Relaxed surfaces of ZrGePd (F-43m)

Miller indices refer to the conventional cell with roughly a = 6.1 Å. A slab's termination, or an adsorbate's site, needn't be the most stable one. Unless it was free, the lattice is the bulk crystal's, which may come from another functional.

A (100) slab (10 Ge, 10 Pd and 10 Zr atoms), relaxed in r2SCAN+rVV10:
30
Lattice="6.1149 0 0 0 6.1149 0 0 0 30.2873" pbc="T T F"
Pd 1.529 4.586 7.807
Ge 3.106 0.049 8.992
Ge 6.066 3.008 8.992
Zr 5.97 0.145 9.054
Zr 3.203 2.912 9.054
Pd 1.529 1.529 10.591
Pd 4.586 4.586 10.59
Zr 3.061 0.004 12.091
Ge 6.111 0.004 12.079
Ge 3.062 3.053 12.079
Zr 6.111 3.054 12.091
Pd 4.586 1.529 13.616
Pd 1.529 4.586 13.606
Zr 0.004 0 15.144
Ge 3.058 0 15.144
Ge 0 3.057 15.144
Zr 3.053 3.057 15.144
Pd 1.529 1.529 16.681
Pd 4.586 4.586 16.671
Ge 3.062 3.062 18.208
Zr 6.111 3.061 18.196
Zr 3.061 6.111 18.196
Ge 6.111 6.111 18.208
Pd 4.586 1.529 19.697
Pd 1.529 4.586 19.697
Zr 3.203 3.203 21.234
Zr 5.97 5.969 21.234
Ge 6.066 3.107 21.295
Ge 3.106 6.066 21.295
Pd 1.529 1.529 22.48

A (100) slab (5 Ge, 5 Pd and 5 Zr atoms), relaxed in r2SCAN+rVV10 with the first 6 atoms held:
15
Lattice="4.3239 0 0 0 4.3239 0 0 0 28.7586" pbc="T T F"
Zr 0 0 12.086
Ge 2.162 2.162 12.086
Pd 0 2.162 13.615
Ge 0 0 15.144
Zr 2.162 2.162 15.144
Pd 2.162 0 16.672
Pd 0 2.162 7.617
Ge 0 0 8.958
Zr 2.162 2.162 9.071
Pd 2.162 0 10.585
Zr 0 0 18.187
Ge 2.162 2.162 18.205
Pd 0 2.162 19.69
Zr 2.162 2.162 21.24
Ge 0 0 21.286

A (111) slab (4 Ge, 4 Pd and 4 Zr atoms), relaxed in r2SCAN+rVV10 with the first 6 atoms held:
12
Lattice="4.3239 0 0 -2.162 3.7446 0 0 0 27.3566" pbc="T T F"
Ge 2.162 1.248 11.03
Pd 0 0 11.913
Zr 0 2.496 12.796
Ge 0 0 14.561
Pd 0 2.496 15.444
Zr 2.162 1.248 16.326
Ge 0 2.496 7.866
Pd 2.162 1.248 8.384
Zr 0 0 9.239
Ge 0 2.496 18.086
Pd 2.162 1.248 19.021
Zr 0 0 19.742

A (311) slab (8 Ge, 8 Pd and 8 Zr atoms), relaxed in r2SCAN+rVV10 with the first 9 atoms held:
24
Lattice="4.3239 0 0 -2.162 7.1704 0 0 0 29.2888" pbc="T T F"
Zr 2.162 0.652 12.57
Pd 0 5.215 13.031
Ge 0 2.607 13.492
Zr 2.162 4.563 14.414
Pd 2.162 1.956 14.875
Ge 0 6.519 15.336
Zr 0 1.304 16.258
Pd 2.162 5.867 16.719
Ge 2.162 3.259 17.18
Pd 2.161 0.797 7.667
Ge -0.004 5.464 8.132
Zr -0.001 0.067 8.9
Pd 2.157 4.646 9.297
Ge 2.161 2.066 9.855
Zr -0.004 3.921 10.691
Pd 0.001 1.307 11.219
Ge 2.161 5.869 11.643
Zr 0 5.24 18.086
Pd 0 2.606 18.534
Ge 0.001 0.045 19.035
Zr 2.162 2.098 20.038
Pd 0.001 6.638 20.401
Ge 0 3.911 20.813
Zr 2.163 5.561 21.406

A (110) slab (7 Ge, 7 Pd and 7 Zr atoms), relaxed in r2SCAN+rVV10:
21
Lattice="4.3239 0 0 0 6.1149 0 0 0 27.9717" pbc="T T F"
Ge 0 3.001 7.543
Zr 0 6.027 7.524
Pd 2.162 1.473 7.57
Ge 2.162 0.003 9.647
Zr 2.162 3.071 9.635
Pd 0 4.646 9.69
Zr 0 0.042 11.834
Pd 2.162 1.547 11.817
Ge 0 3.084 11.827
Ge 2.162 0.023 13.986
Zr 2.162 3.077 13.986
Pd 0 4.617 13.986
Zr 0 0.042 16.138
Ge 0 3.084 16.144
Pd 2.162 1.547 16.155
Ge 2.162 0.003 18.325
Zr 2.162 3.071 18.337
Pd 0 4.646 18.282
Pd 2.162 1.473 20.402
Ge 0 3.001 20.429
Zr 0 6.027 20.448
